Relaxed structures: amorphous Zr54Ta27Hf19 oxide

A learned potential made each cell by melting and quenching, and DFT then relaxed it at 0 K.

A cell of the glass, with its volume free (Hf6O66Ta8Zr17), relaxed in r2SCAN+rVV10:
97
Lattice="10.841 0 0 0 10.841 0 0 0 10.841" pbc="T T T"
O 10.024 0.733 0.028
Ta 7.806 4.416 0.311
O 7.717 2.594 0.424
Hf 8.15 0.665 0.637
Hf 4.935 5.924 0.618
O 3.357 4.761 0.764
O 8.605 9.397 0.805
O 6.368 7.493 0.9
O 0.721 7.086 1.007
O 3.641 7.57 1.313
Zr 3.397 9.682 1.262
O 8.94 5.369 1.45
Zr 10.514 8.959 1.426
O 3.835 0.85 1.519
O 6.311 4.641 1.539
Hf 2.898 2.791 1.62
O 1.365 10.009 1.576
Zr 2.278 6.187 2.08
O 5.168 9.721 2.342
O 7.389 0.906 2.491
O 1.618 4.252 2.464
O 9.747 2.722 2.675
O 4.63 2.886 2.69
O 1.596 1.779 2.879
O 4.512 5.901 2.872
O 9.744 7.71 2.909
O 9.947 10.292 2.931
Hf 5.328 0.877 2.972
Zr 5.584 7.806 3.202
Zr 8.836 5.861 3.51
O 7.392 8.776 3.466
O 2.755 9.643 3.51
Zr 5.858 4.35 3.636
Zr 1.047 10.772 3.609
Ta 0.42 3.309 3.667
O 6.862 6.24 3.789
O 1.799 6.832 3.858
Hf 8.429 1.974 4.045
O 7.916 4.008 3.977
O 6.332 2.194 4.322
O 10.535 4.988 4.283
Ta 8.975 9.032 4.351
O 10.557 1.763 4.803
O 4.712 0.422 4.874
O 4.825 8.247 4.893
O 0.109 9.157 4.935
O 8.524 0.08 4.962
O 1.715 3.283 5.196
O 9.246 7.183 5.316
Zr 0.693 7.249 5.388
Hf 3.5 9.606 5.412
O 1.937 0.214 5.481
O 4.851 3.993 5.462
Zr 5.448 1.942 6.142
O 7.951 2.067 6.24
O 7.963 9.064 6.206
Zr 3.081 4.257 6.435
O 2.241 8.207 6.362
Zr 1.041 1.635 6.463
O 1.449 5.611 6.592
O 3.505 2.124 6.771
Ta 8.289 0.059 6.926
O 9.717 3.73 7.021
O 4.165 6.176 7.025
O 10.173 0.656 7.143
O 6.381 0.355 7.262
O 6.995 6.082 7.421
O 4.151 9.6 7.417
Zr 8.291 7.573 7.553
O 10.187 6.651 7.749
O 1.459 3.336 7.773
O 6.311 3.46 7.777
Ta 0.179 4.829 7.814
Ta 8.153 3.032 7.975
Zr 3.392 7.822 8.146
Ta 5.421 5.319 8.249
O 1.524 0.768 8.433
O 3.882 4.082 8.403
O 8.959 9.657 8.371
O 8.381 1.376 8.784
O 6.572 8.511 8.765
Zr 2.953 2.229 8.983
O 1.74 7.381 8.991
Zr 5.263 10.387 8.958
Zr 10.588 10.811 9.162
O 4.682 1.366 9.301
O 8.64 4.266 9.356
O 4.549 6.618 9.471
O 0.406 5.018 9.632
O 8.704 7.3 9.808
Zr 0.071 7.017 9.893
O 6.313 5.117 10.027
O 3.866 9.417 10.079
O 0.043 9.073 10.159
Ta 7.362 8.477 10.517
O 6.716 10.429 10.502
O 2.151 2.399 10.714

A cell of the glass, with its volume free (Hf6O66Ta8Zr17), relaxed in r2SCAN+rVV10:
97
Lattice="10.5286 0 0 0 10.5286 0 0 0 10.5286" pbc="T T T"
O 8.161 6.742 0.116
O 10.383 2.697 0.444
Hf 9.719 8.161 0.433
O 0.446 6.534 0.623
O 3.049 6.931 0.643
O 2.623 2.141 0.739
Ta 0.204 4.568 0.672
O 5.375 6.22 1.015
Zr 7.465 0.115 1.07
O 6.378 8.606 1.123
O 7.089 4.371 1.215
Zr 3.628 5.02 1.221
O 5.351 0.35 1.387
O 9.255 0.893 1.731
Zr 0.729 1.078 1.737
O 4.92 3.104 1.667
Zr 7.22 6.446 1.942
Zr 2.077 8.376 1.944
O 0.178 9.362 1.931
O 2.492 10.458 2.033
Ta 3.8 1.46 2.142
O 1.632 4.536 2.096
O 9.676 4.804 2.24
O 8.838 7.663 2.252
O 7.109 2.035 2.624
O 3.867 8.146 2.984
Hf 5.632 9.356 3.01
O 7.583 10.085 3.038
O 4.446 5.187 3.227
O 10.496 2.507 3.309
Zr 6.183 3.597 3.345
O 2.88 2.533 3.396
O 6.116 7.401 3.503
O 1.135 7.65 3.572
O 4.451 0.403 3.691
Zr 8.761 1.37 3.722
Ta 0.401 4.39 3.75
O 7.313 5.213 3.742
Zr 9.772 8.617 3.822
Ta 4.522 6.764 4.447
O 9.937 10.5 4.412
O 1.986 5.263 4.481
O 9.902 5.68 4.737
O 5.105 2.847 4.874
O 8.153 7.979 4.976
O 6.009 9.67 5.082
O 7.945 2.689 5.155
Zr 3.061 3.47 5.34
O 3.252 7.809 5.403
Zr 7.96 6.083 5.484
Hf 4.832 0.915 5.606
O 0.821 3.438 5.609
Zr 1.541 6.924 5.716
O 4.02 5.36 5.802
O 0.009 8.2 5.768
O 3.069 1.55 5.931
O 5.786 7.098 6.023
O 6.477 4.665 6.496
Ta 6.53 8.831 6.722
Ta 7.42 3.04 6.954
O 8.845 4.845 7.017
O 8.006 9.942 6.958
O 4.788 9.944 7.097
O 6.12 1.708 7.192
O 7.955 7.392 7.344
Hf 0.121 3.924 7.439
O 1.207 5.663 7.407
Zr 9.659 8.815 7.406
O 3.563 3.674 7.537
Zr 4.804 5.332 7.707
O 9.035 2.42 7.843
O 1.572 8.297 7.763
O 10.5 10.515 8.09
O 3.107 0.847 8.474
O 1.011 2.58 8.596
O 3.648 6.727 8.655
Zr 8.209 5.967 8.821
Ta 4.869 0.087 8.919
O 7.028 3.977 8.893
O 6.15 6.426 8.89
O 9.901 7.448 8.928
O 6.185 9.16 8.874
Hf 1.753 9.935 8.921
Zr 2.935 2.822 9.279
Zr 1.626 6.728 9.276
O 9.919 4.797 9.405
Hf 9.683 1.346 9.502
O 5.034 1.822 9.724
O 3.794 9.394 9.881
O 4.557 4.255 9.962
O 2.029 4.666 10.131
Zr 5.069 7.617 10.142
O 8.818 9.891 10.184
O 7.627 1.781 10.275
O 1.307 8.574 10.337
O 0.806 0.507 10.355
Ta 6.307 3.224 10.485

A cell of the glass, with its volume free (Hf6O71Ta10Zr17), relaxed in r2SCAN+rVV10:
104
Lattice="10.9316 0 0 0 10.9316 0 0 0 10.9316" pbc="T T T"
O 8.352 2.517 0.105
Hf 0.371 7.96 0.08
O 0.594 3.433 0.221
O 9.289 10.413 0.226
O 6.78 6.342 0.311
O 9.24 7.73 0.442
O 0.974 6.071 0.578
Ta 3.869 0.508 0.86
O 3.393 2.294 0.852
O 5.955 3.55 0.854
Zr 7.767 4.503 0.923
Zr 3.01 6.36 0.931
O 4.745 7.792 0.863
Hf 6.873 1.639 1.092
O 9.643 4.756 1.816
O 0.21 8.705 1.941
Zr 9.008 9.297 1.909
O 2.533 4.598 2.025
Hf 4.362 3.522 2.132
Zr 0.615 3.791 2.136
Ta 6.078 7.119 2.1
O 7.17 8.589 2.218
O 4.873 10.206 2.238
O 2.495 10.924 2.214
O 7.688 0.343 2.431
O 10.683 1.726 2.379
O 4.692 5.628 2.358
O 5.306 1.701 2.536
O 7.779 3 2.577
O 7.423 5.77 2.719
O 2.525 7.418 2.698
Zr 3.354 9.242 3.202
O 9.382 7.496 3.393
Ta 9.257 5.613 3.532
Zr 1.027 0.615 3.577
Zr 9.048 1.904 3.579
O 1.81 2.604 3.579
O 0.302 5.787 3.58
O 9.792 10.265 3.573
O 4.95 7.753 3.723
Hf 6.061 0.165 3.834
Hf 0.522 7.845 3.851
O 1.556 9.618 4.148
O 9.993 3.648 4.183
O 4.125 3.845 4.173
Zr 3.562 6.045 4.225
O 4.388 10.082 4.822
O 7.06 9.627 4.871
O 7.807 1.094 5.07
O 2.138 7.286 5.106
O 10.537 0.942 5.163
O 2.315 0.943 5.321
O 5.292 1.309 5.35
Ta 2.727 3.053 5.312
O 8.679 5.336 5.382
Zr 9.018 10.202 5.416
O 6.913 7.144 5.583
O 2.463 4.889 5.677
O 10.211 8.377 5.661
Zr 5.419 8.505 5.875
O 4.422 6.605 6.034
O 6.347 4.193 6.175
O 0.92 2.957 6.317
Zr 10.208 4.178 6.317
Ta 3.86 0.389 6.508
Zr 6.674 2.308 6.701
Ta 7.158 5.806 6.744
O 0.257 6.006 6.708
O 3.651 2.423 6.821
O 8.772 2.792 6.849
Zr 0.542 1.07 7.045
Zr 2.519 6.445 7.115
O 3.831 9.475 7.08
O 10.038 10.51 7.206
Ta 10.463 7.614 7.417
O 6.492 9.227 7.435
O 8.802 6.323 7.659
O 1.345 8.15 7.707
O 2.198 0.207 7.785
O 5.35 0.636 7.836
O 10.388 3.961 8.361
O 6.39 6.38 8.479
O 3.777 7.373 8.469
O 6.889 2.882 8.572
O 2.105 5.165 8.612
O 9.187 8.665 8.593
O 10.431 1.327 8.919
O 7.913 0.288 9.007
Hf 2.658 9.332 8.978
Ta 6.247 10.22 9.025
Zr 8.79 2.872 9.091
Ta 9.749 10.482 9.329
O 10.612 6.774 9.37
O 4.639 9.269 9.614
Zr 8.334 6.971 9.719
O 0.519 9.616 9.693
Zr 0.585 4.871 9.763
Ta 5.151 7.269 9.805
O 6.886 8.538 9.933
O 8.639 4.875 10.035
O 4.237 5.726 10.433
O 2.886 10.824 10.405
O 2.374 8.032 10.637
O 5.684 0.5 10.815

A cell of the glass, with its volume free (Hf6O66Ta8Zr17), relaxed in r2SCAN+rVV10:
97
Lattice="10.5218 0 0 0 10.5218 0 0 0 10.5218" pbc="T T T"
O 2.194 0.659 0.055
Ta 0.194 7.152 0.076
O 8.464 0.709 0.413
O 2.966 3.016 0.547
O 0.137 2.452 0.635
O 5.63 3.733 0.643
Zr 3.403 7.58 0.785
Hf 0.424 0.405 0.912
O 3.257 5.467 1.02
Zr 3.893 0.775 1.144
Zr 9.53 4.239 1.062
O 5.552 7.104 1.222
O 8.167 8.593 1.368
O 6.046 1.443 1.595
O 7.86 3.088 1.562
O 9.657 6.361 1.579
O 1.417 7.459 1.616
O 3.708 9.411 1.8
O 0.712 4.613 2.101
Hf 8.012 1.24 2.387
Ta 5.831 3.424 2.53
Zr 2.506 3.966 2.504
O 9.608 10.422 2.536
O 1.552 0.083 2.676
O 4.033 2.352 2.783
O 6.888 5.07 2.89
Ta 5.654 6.574 3.067
O 3.759 7.227 3.155
Ta 8.409 8.796 3.216
O 4.481 4.693 3.306
Hf 0.337 6.37 3.294
O 6.696 8.049 3.477
O 9.31 2.163 3.693
O 1.582 2.485 3.678
Zr 2.793 9.044 3.846
O 7.284 10.428 3.795
O 6.687 2.453 3.915
O 1.968 5.299 4.143
O 9.201 7.303 4.053
O 4.489 0.175 4.24
Hf 0.168 0.755 4.211
O 1.151 7.982 4.199
O 9.993 4.815 4.564
Zr 3.179 1.759 4.669
O 9.575 9.65 4.888
Zr 8.298 3.654 4.981
O 5.416 6.638 4.976
O 2.029 0.18 5.232
Ta 6.153 0.665 5.223
Hf 3.444 6.152 5.208
O 3.295 8.111 5.606
O 7.121 4.956 5.764
O 2.553 3.387 5.939
O 7.638 1.677 6.044
O 4.852 2.064 6.004
O 0.039 1.271 6.233
Hf 0.738 4.644 6.226
O 7.708 7.778 6.373
Zr 9.696 8.233 6.358
O 4.589 4.971 6.63
O 5.99 10.009 6.566
O 9.222 3.573 6.726
Ta 6.39 6.528 6.678
O 2.136 6.083 6.756
O 10.007 6.155 7.028
Ta 4.034 3.308 7.307
O 1.03 8.746 7.291
Zr 1.486 0.229 7.387
O 4.99 7.586 7.492
Zr 8.97 1.532 7.597
O 9.171 9.751 7.724
O 3.347 9.864 7.664
Zr 2.865 7.846 7.819
O 2.707 1.843 8.011
O 0.556 3.775 8.058
O 7.231 5.831 8.27
Zr 9.106 4.912 8.475
Zr 5.264 9.743 8.515
O 7.251 0.614 8.693
O 2.936 4.259 8.722
O 5.288 3.125 8.778
O 0.23 1.064 8.865
O 8.402 2.942 9.076
O 6.735 8.62 9.436
Zr 1.492 2.706 9.478
O 9.047 7.381 9.535
O 5.043 5.996 9.61
O 1.86 7.165 9.626
O 3.97 8.54 9.658
Zr 8.53 9.52 9.669
O 5.006 0.685 9.977
O 0.038 5.184 10.011
Zr 6.782 2.044 10.094
Ta 4.163 4.482 10.152
Zr 6.936 6.718 10.201
O 8.044 5.099 10.465
O 10.502 9.187 10.508

A cell of the glass, with its volume free (Hf6O66Ta8Zr17), relaxed in r2SCAN+rVV10:
97
Lattice="10.6952 0 0 0 10.6952 0 0 0 10.6952" pbc="T T T"
O 6.745 0.23 0.085
Hf 6.821 4.894 0.33
Zr 0.871 4.982 0.368
Zr 10.601 10.357 0.362
O 10.245 3.513 0.867
O 9.111 1.108 0.998
Hf 9.132 7.389 1.032
O 3.196 8.347 1.183
O 1.023 1.13 1.334
O 5.347 6.129 1.285
O 0.459 8.679 1.284
Ta 3.009 1.495 1.427
Hf 6.877 1.681 1.514
O 7.034 8.344 1.536
O 2.443 5.572 1.551
O 8.202 5.664 1.622
O 0.049 6.256 1.846
Ta 5.04 7.912 1.753
O 4.923 1.202 1.86
O 5.909 3.714 1.943
Zr 10.12 2.278 2.479
O 2.712 3.087 2.536
Zr 1.727 7.474 2.476
Zr 4.107 4.791 2.64
O 8.162 2.723 2.766
O 9.209 7.949 2.985
O 3.048 0.291 3.068
O 7.071 0.278 3.067
O 3.902 6.927 3.188
O 10.668 4.006 3.441
O 5.397 8.981 3.385
Zr 7.554 9.043 3.466
Zr 9.784 5.938 3.749
Zr 5.043 0.434 3.887
O 0.636 1.464 3.974
O 5.646 5.233 4.024
O 1.51 8.868 4.001
Hf 6.94 3.678 4.068
O 1.11 6.306 4.161
O 5.326 2.421 4.333
Hf 1.654 3.316 4.44
O 7.153 7.312 4.549
O 3.292 4.477 4.628
Zr 1.944 0.049 4.765
O 8.475 4.833 4.826
Zr 5.016 6.833 5.201
O 2.832 1.96 5.384
O 8.281 2.357 5.354
O 8.352 9.54 5.413
O 3.874 10.283 5.417
O 9.785 7.148 5.507
O 6.297 0.283 5.645
O 3.347 7.682 5.727
Zr 1.417 7.555 5.771
Zr 4.432 3.283 6.108
O 0.681 3.499 6.209
O 6.418 3.795 6.212
Ta 8.111 7.802 6.21
Zr 8.097 0.823 6.499
O 5.987 8.184 6.54
O 10.068 0.465 6.606
O 1.377 9.507 6.578
Zr 8.298 4.034 6.783
O 4.601 5.481 6.764
Hf 5.151 9.979 6.937
O 1.756 6.078 7.161
O 7.661 6.095 7.184
O 4.893 1.72 7.486
O 9.991 5.228 7.57
O 3.09 3.669 7.806
Ta 1.108 4.393 7.769
O 9.051 8.152 7.918
Ta 0.582 10.67 7.922
O 1.774 1.354 8.003
O 8.389 2.319 7.964
O 6.901 9.987 8.272
O 3.852 10.211 8.44
Ta 3.857 5.582 8.534
Ta 8.905 6.393 8.761
O 3.69 7.423 8.771
Zr 3.533 1.621 8.933
O 10.099 0.738 9.317
O 0.274 3.555 9.272
O 8.249 4.638 9.381
O 1.096 9.464 9.428
O 2.167 5.245 9.51
O 5.271 5.037 9.571
Zr 9.193 2.581 9.901
Zr 3.111 8.989 9.885
Ta 7.024 9.302 10.047
O 10.3 6.455 10.107
O 7.588 7.076 10.061
O 3.104 0.237 10.634
O 5.225 8.705 10.562
O 3.42 2.717 10.657
O 7.324 2.9 10.681
O 8.894 9.216 10.657

A cell of the glass, with its volume free (Hf6O66Ta8Zr17), relaxed in r2SCAN+rVV10:
97
Lattice="10.6644 0 0 0 10.6644 0 0 0 10.6644" pbc="T T T"
Ta 1.383 0.899 0.308
O 9.813 7.722 0.425
Hf 1.454 4.189 0.507
O 8.44 5.544 0.852
O 10.534 10.47 0.896
O 5.539 0.933 1.014
Zr 4.097 10.023 0.951
O 3.271 3.129 1.118
O 6.244 3.378 1.069
Ta 8.933 9.463 1.062
O 7.045 8.237 1.158
O 4.249 7.967 1.319
O 0.765 2.357 1.513
O 2.437 5.833 1.498
O 2.592 0.507 1.815
O 0.182 4.942 2.018
Ta 7.364 4.551 2.061
Ta 9.697 6.563 2.074
O 8.191 0.117 2.258
O 8.515 2.86 2.258
Zr 6.708 1.65 2.591
O 6.02 5.811 2.567
O 9.159 8.408 2.737
Zr 5.708 7.869 2.791
O 0.675 7.228 2.89
Zr 2.8 2.28 3.03
O 4.911 9.808 2.96
Zr 10.263 2.547 3.275
O 4.78 1.792 3.391
Ta 1.85 5.537 3.441
O 8.651 5.634 3.389
O 1.418 3.626 3.656
O 1.04 1.16 3.805
O 6.667 3.602 3.756
O 3.595 4.669 3.815
O 7.065 8.525 4.141
Zr 8.577 9.917 4.249
O 6.713 0.504 4.294
O 2.45 7.017 4.541
O 0.054 9.692 4.501
Zr 5.446 4.973 4.631
O 5.025 7.089 4.62
Ta 4.766 0.247 4.702
O 9.199 1.275 4.727
O 3.121 9.604 4.761
O 0.414 5.673 4.857
Hf 0.442 7.739 4.944
O 3.091 1.368 4.989
O 9.806 3.59 4.954
Ta 1.614 0.022 5.303
O 9.212 7.453 5.502
Hf 9.092 5.399 5.63
O 7.145 5.887 5.586
O 5.163 9.339 6.033
Zr 3.586 7.785 6.09
Zr 6.807 7.858 6.066
O 8.164 9.612 6.189
O 5.348 1.126 6.425
Ta 9.515 2.285 6.388
O 1.462 8.719 6.413
O 5.243 4.047 6.456
O 0.403 0.89 6.608
O 8.125 3.624 6.773
O 2.753 6.041 7.049
O 5.24 6.808 7.097
O 2.772 0.221 7.283
Zr 6.344 2.61 7.45
O 0.26 3.196 7.408
O 10.157 5.822 7.4
O 8.345 1.303 7.629
O 2.858 3.476 7.771
Hf 1.758 1.839 8.028
Zr 1.32 4.98 8.04
O 6.621 9.09 8.035
Hf 4.812 10.286 7.973
Zr 4.409 5.212 8.084
O 3.519 8.622 8.051
Zr 8.516 9.978 8.107
O 10.09 8.732 8.362
Zr 1.568 9.139 8.524
O 5.686 1.279 8.9
O 7.881 7.016 8.894
O 5.566 3.768 9.023
O 1.343 7.182 9.148
O 0.794 0.282 9.176
Hf 9.822 6.808 9.184
O 2.769 5.085 9.679
O 4.85 6.588 9.74
O 1.261 2.581 9.869
O 0.146 5.066 9.857
Zr 6.39 7.957 9.885
O 5.086 9.533 9.912
O 3.254 0.978 10.017
O 8.06 9.823 10.094
Zr 4.821 2.431 10.486
Zr 3.014 7.051 10.592
O 2.37 9.146 10.559
